Relaxed surfaces of CoTe3 (P21/c)

Miller indices refer to the conventional cell with roughly a = 8.9 Å, b = 6.3 Å, c = 14.0 Å, beta = 108.4°. A slab's termination, or an adsorbate's site, needn't be the most stable one. Unless it was free, the lattice is the bulk crystal's, which may come from another functional.

A (100) slab with CO2H added as an adsorbate (1 C, 16 Co, 1 H, 2 O and 48 Te atoms), relaxed in r2SCAN with the first 32 atoms held:
68
Lattice="6.4151 0 0 0 14.3039 0 0 0 29.0432" pbc="T T F"
Te 4.355 6.311 5.642
Te 5.268 13.463 5.642
Te 0.484 4.79 5.91
Te 2.723 11.942 5.91
Te 1.017 1.226 5.988
Te 2.19 8.378 5.988
Co 3.193 0.101 6.561
Te 4.167 2.443 6.554
Co 0.015 7.253 6.561
Te 5.455 9.595 6.554
Co 0.079 2.929 7.716
Co 3.128 10.081 7.716
Te 2.458 3.3 8.701
Te 0.749 10.452 8.701
Te 0.849 6.919 8.808
Te 2.358 14.071 8.808
Te 5.591 1.158 9.317
Te 4.032 8.31 9.317
Te 5.688 4.617 9.403
Te 3.935 11.769 9.403
Co 3.215 1.509 10.418
Co 6.408 8.661 10.418
Te 0.87 1.848 11.478
Te 2.313 5.332 11.501
Te 2.338 9 11.478
Te 0.894 12.484 11.501
Co 0.082 4.275 11.827
Co 3.125 11.427 11.827
Te 5.686 6.766 12.118
Te 3.936 13.918 12.118
Te 4.056 3.233 12.209
Te 5.567 10.385 12.209
Te 0.841 3.915 14.337
Te 2.364 11.067 14.338
Te 2.477 0.389 14.423
Te 0.727 7.538 14.425
Co 3.285 2.883 14.719
Co 6.337 10.03 14.717
Te 5.521 1.798 14.989
Te 4.104 8.955 15.02
Te 4.083 5.299 15.063
Te 5.546 12.454 15.067
Co 0.005 5.642 16.133
Co 3.199 12.8 16.129
Te 2.466 2.523 17.14
Te 0.726 9.704 17.142
Te 2.377 5.976 17.213
Te 0.822 13.154 17.228
Te 4.056 0.242 17.741
Te 5.627 3.846 17.842
Te 5.596 7.384 17.763
Te 3.962 11.032 17.846
Co 3.254 4.224 18.839
Co 6.34 11.404 18.832
Te 0.916 4.629 19.986
Co 6.39 6.981 20.033
Te 2.247 11.881 19.987
Co 3.214 14.217 19.988
Te 2.187 8.069 20.372
Te 3.716 2.356 20.643
Te 4.173 5.926 20.564
Te 5.807 9.482 20.619
Te 5.404 13.094 20.563
Te 1.143 0.845 20.923
C 2.465 8.313 22.624
H 0.894 9.378 22.565
O 3.403 7.799 23.141
O 1.583 9.081 23.215

A (100) slab with CO2H added as an adsorbate (1 C, 16 Co, 1 H, 2 O and 48 Te atoms), relaxed in r2SCAN with the first 32 atoms held:
68
Lattice="6.4151 0 0 0 14.3039 0 0 0 29.0432" pbc="T T F"
Te 4.355 6.311 5.642
Te 5.268 13.463 5.642
Te 0.484 4.79 5.91
Te 2.723 11.942 5.91
Te 1.017 1.226 5.988
Te 2.19 8.378 5.988
Co 3.193 0.101 6.561
Te 4.167 2.443 6.554
Co 0.015 7.253 6.561
Te 5.455 9.595 6.554
Co 0.079 2.929 7.716
Co 3.128 10.081 7.716
Te 2.458 3.3 8.701
Te 0.749 10.452 8.701
Te 0.849 6.919 8.808
Te 2.358 14.071 8.808
Te 5.591 1.158 9.317
Te 4.032 8.31 9.317
Te 5.688 4.617 9.403
Te 3.935 11.769 9.403
Co 3.215 1.509 10.418
Co 6.408 8.661 10.418
Te 0.87 1.848 11.478
Te 2.313 5.332 11.501
Te 2.338 9 11.478
Te 0.894 12.484 11.501
Co 0.082 4.275 11.827
Co 3.125 11.427 11.827
Te 5.686 6.766 12.118
Te 3.936 13.918 12.118
Te 4.056 3.233 12.209
Te 5.567 10.385 12.209
Te 0.859 3.941 14.316
Te 2.365 11.076 14.334
Te 2.484 0.398 14.412
Te 0.739 7.563 14.415
Co 3.303 2.88 14.735
Co 6.344 10.048 14.703
Te 4.11 8.944 14.933
Te 4.067 5.348 15.045
Te 5.536 12.475 15.042
Te 5.46 1.989 15.464
Co 0.006 5.688 16.106
Co 3.191 12.811 16.1
Te 0.764 9.693 17.124
Te 2.436 2.53 17.155
Te 2.396 6.002 17.231
Te 0.814 13.146 17.204
Te 5.543 7.445 17.689
Te 3.953 0.201 17.795
Te 5.688 3.914 17.809
Te 4.029 11.051 17.823
Co 3.315 4.183 18.794
Co 0.002 11.383 18.846
Co 0.026 7.033 19.902
Te 2.368 11.719 19.983
Te 1.009 0.915 20.093
Te 1.087 4.769 20.065
Co 3.258 14.128 20.267
Te 4.292 5.869 20.531
Te 5.923 9.49 20.609
Te 3.625 2.397 20.701
Te 5.583 13.083 20.673
Te 2.029 8.007 20.887
C 2.965 13.833 22.144
O 2.232 12.981 22.612
O 3.657 0.337 22.992
H 3.414 0.065 23.893

A (100) slab with CO2H added as an adsorbate (1 C, 16 Co, 1 H, 2 O and 48 Te atoms), relaxed in r2SCAN with the first 32 atoms held:
68
Lattice="6.4151 0 0 0 14.3039 0 0 0 29.0432" pbc="T T F"
Te 4.355 6.311 5.642
Te 5.268 13.463 5.642
Te 0.484 4.79 5.91
Te 2.723 11.942 5.91
Te 1.017 1.226 5.988
Te 2.19 8.378 5.988
Co 3.193 0.101 6.561
Te 4.167 2.443 6.554
Co 0.015 7.253 6.561
Te 5.455 9.595 6.554
Co 0.079 2.929 7.716
Co 3.128 10.081 7.716
Te 2.458 3.3 8.701
Te 0.749 10.452 8.701
Te 0.849 6.919 8.808
Te 2.358 14.071 8.808
Te 5.591 1.158 9.317
Te 4.032 8.31 9.317
Te 5.688 4.617 9.403
Te 3.935 11.769 9.403
Co 3.215 1.509 10.418
Co 6.408 8.661 10.418
Te 0.87 1.848 11.478
Te 2.313 5.332 11.501
Te 2.338 9 11.478
Te 0.894 12.484 11.501
Co 0.082 4.275 11.827
Co 3.125 11.427 11.827
Te 5.686 6.766 12.118
Te 3.936 13.918 12.118
Te 4.056 3.233 12.209
Te 5.567 10.385 12.209
Te 0.843 3.917 14.344
Te 2.363 11.063 14.336
Te 2.482 0.394 14.419
Te 0.728 7.536 14.428
Co 3.288 2.891 14.72
Co 6.33 10.018 14.717
Te 5.521 1.781 14.943
Te 4.097 8.955 15.026
Te 4.1 5.307 15.074
Te 5.545 12.449 15.055
Co 0.011 5.645 16.149
Co 3.199 12.801 16.116
Te 2.466 2.502 17.133
Te 2.368 5.96 17.238
Te 0.705 9.68 17.152
Te 0.823 13.155 17.211
Te 4.069 0.237 17.727
Te 5.614 3.846 17.838
Te 5.623 7.345 17.844
Te 3.958 11.032 17.829
Co 3.244 4.2 18.839
Co 6.332 11.401 18.807
Te 0.909 4.525 19.986
Te 2.174 8.038 20.032
Te 2.248 11.876 19.977
Co 3.218 14.207 19.974
Co 0.027 6.952 20.162
Te 3.744 2.34 20.637
Te 4.1 5.893 20.595
Te 5.869 9.556 20.61
Te 5.405 13.084 20.554
Te 1.15 0.828 20.911
O 0.287 6.846 22.138
O 2.183 8.076 22.211
C 1.217 7.424 22.731
H 1.233 7.382 23.827

A (100) slab with CO2H added as an adsorbate (1 C, 16 Co, 1 H, 2 O and 48 Te atoms), relaxed in r2SCAN with the first 32 atoms held:
68
Lattice="6.4151 0 0 0 14.3039 0 0 0 29.0432" pbc="T T F"
Te 4.355 6.311 5.642
Te 5.268 13.463 5.642
Te 0.484 4.79 5.91
Te 2.723 11.942 5.91
Te 1.017 1.226 5.988
Te 2.19 8.378 5.988
Co 3.193 0.101 6.561
Te 4.167 2.443 6.554
Co 0.015 7.253 6.561
Te 5.455 9.595 6.554
Co 0.079 2.929 7.716
Co 3.128 10.081 7.716
Te 2.458 3.3 8.701
Te 0.749 10.452 8.701
Te 0.849 6.919 8.808
Te 2.358 14.071 8.808
Te 5.591 1.158 9.317
Te 4.032 8.31 9.317
Te 5.688 4.617 9.403
Te 3.935 11.769 9.403
Co 3.215 1.509 10.418
Co 6.408 8.661 10.418
Te 0.87 1.848 11.478
Te 2.313 5.332 11.501
Te 2.338 9 11.478
Te 0.894 12.484 11.501
Co 0.082 4.275 11.827
Co 3.125 11.427 11.827
Te 5.686 6.766 12.118
Te 3.936 13.918 12.118
Te 4.056 3.233 12.209
Te 5.567 10.385 12.209
Te 0.846 3.923 14.329
Te 2.371 11.07 14.338
Te 2.486 0.396 14.419
Te 0.736 7.543 14.424
Co 3.304 2.874 14.724
Co 6.349 10.035 14.713
Te 4.119 8.937 14.943
Te 5.537 12.455 15.044
Te 4.065 5.318 15.067
Te 5.516 1.879 15.19
Co 6.408 5.659 16.127
Co 3.194 12.808 16.111
Te 2.467 2.527 17.144
Te 0.762 9.671 17.142
Te 2.375 5.99 17.239
Te 0.825 13.132 17.199
Te 5.541 7.418 17.717
Te 3.969 0.19 17.827
Te 5.664 3.875 17.838
Te 4.019 11.048 17.814
Co 3.281 4.203 18.833
Co 0.005 11.373 18.856
Te 0.951 0.902 19.962
Te 0.951 4.758 20.021
Co 6.379 7.07 19.964
Te 2.37 11.709 20.024
Co 3.218 14.126 20.175
Te 4.226 5.909 20.555
Te 5.924 9.521 20.641
Te 5.53 13.081 20.611
Te 3.526 2.393 20.687
Te 1.997 7.998 20.965
O 3.061 14.088 22.125
O 1.64 12.362 22.445
C 2.35 13.299 22.833
H 2.403 13.509 23.914

A (100) slab (16 Co and 48 Te atoms), relaxed in r2SCAN with the first 32 atoms held:
64
Lattice="6.4151 0 0 0 14.3039 0 0 0 29.0432" pbc="T T F"
Te 4.355 6.311 5.642
Te 5.268 13.463 5.642
Te 0.484 4.79 5.91
Te 2.723 11.942 5.91
Te 1.017 1.226 5.988
Te 2.19 8.378 5.988
Co 3.193 0.101 6.561
Te 4.167 2.443 6.554
Co 0.015 7.253 6.561
Te 5.455 9.595 6.554
Co 0.079 2.929 7.716
Co 3.128 10.081 7.716
Te 2.458 3.3 8.701
Te 0.749 10.452 8.701
Te 0.849 6.919 8.808
Te 2.358 14.071 8.808
Te 5.591 1.158 9.317
Te 4.032 8.31 9.317
Te 5.688 4.617 9.403
Te 3.935 11.769 9.403
Co 3.215 1.509 10.418
Co 6.408 8.661 10.418
Te 0.87 1.848 11.478
Te 2.313 5.332 11.501
Te 2.338 9 11.478
Te 0.894 12.484 11.501
Co 0.082 4.275 11.827
Co 3.125 11.427 11.827
Te 5.686 6.766 12.118
Te 3.936 13.918 12.118
Te 4.056 3.233 12.209
Te 5.567 10.385 12.209
Te 0.851 3.919 14.333
Te 2.36 11.07 14.334
Te 2.478 0.385 14.424
Te 0.732 7.538 14.424
Co 3.292 2.875 14.718
Co 6.335 10.028 14.717
Te 4.104 8.971 15.041
Te 5.523 1.824 15.05
Te 4.08 5.304 15.066
Te 5.546 12.456 15.065
Co 0.012 5.643 16.125
Co 3.2 12.794 16.125
Te 2.483 2.536 17.142
Te 0.729 9.689 17.141
Te 2.389 5.994 17.228
Te 0.825 13.145 17.226
Te 4.055 0.232 17.734
Te 5.572 7.387 17.734
Te 5.673 3.851 17.84
Te 3.959 11.002 17.842
Co 3.292 4.22 18.827
Co 6.339 11.376 18.827
Te 0.967 4.708 19.989
Co 6.412 7.048 19.977
Te 2.251 11.859 19.989
Co 3.223 14.2 19.98
Te 3.696 2.356 20.634
Te 4.232 5.924 20.555
Te 5.927 9.506 20.635
Te 5.401 13.075 20.553
Te 1.152 0.841 20.906
Te 2.068 7.998 20.891
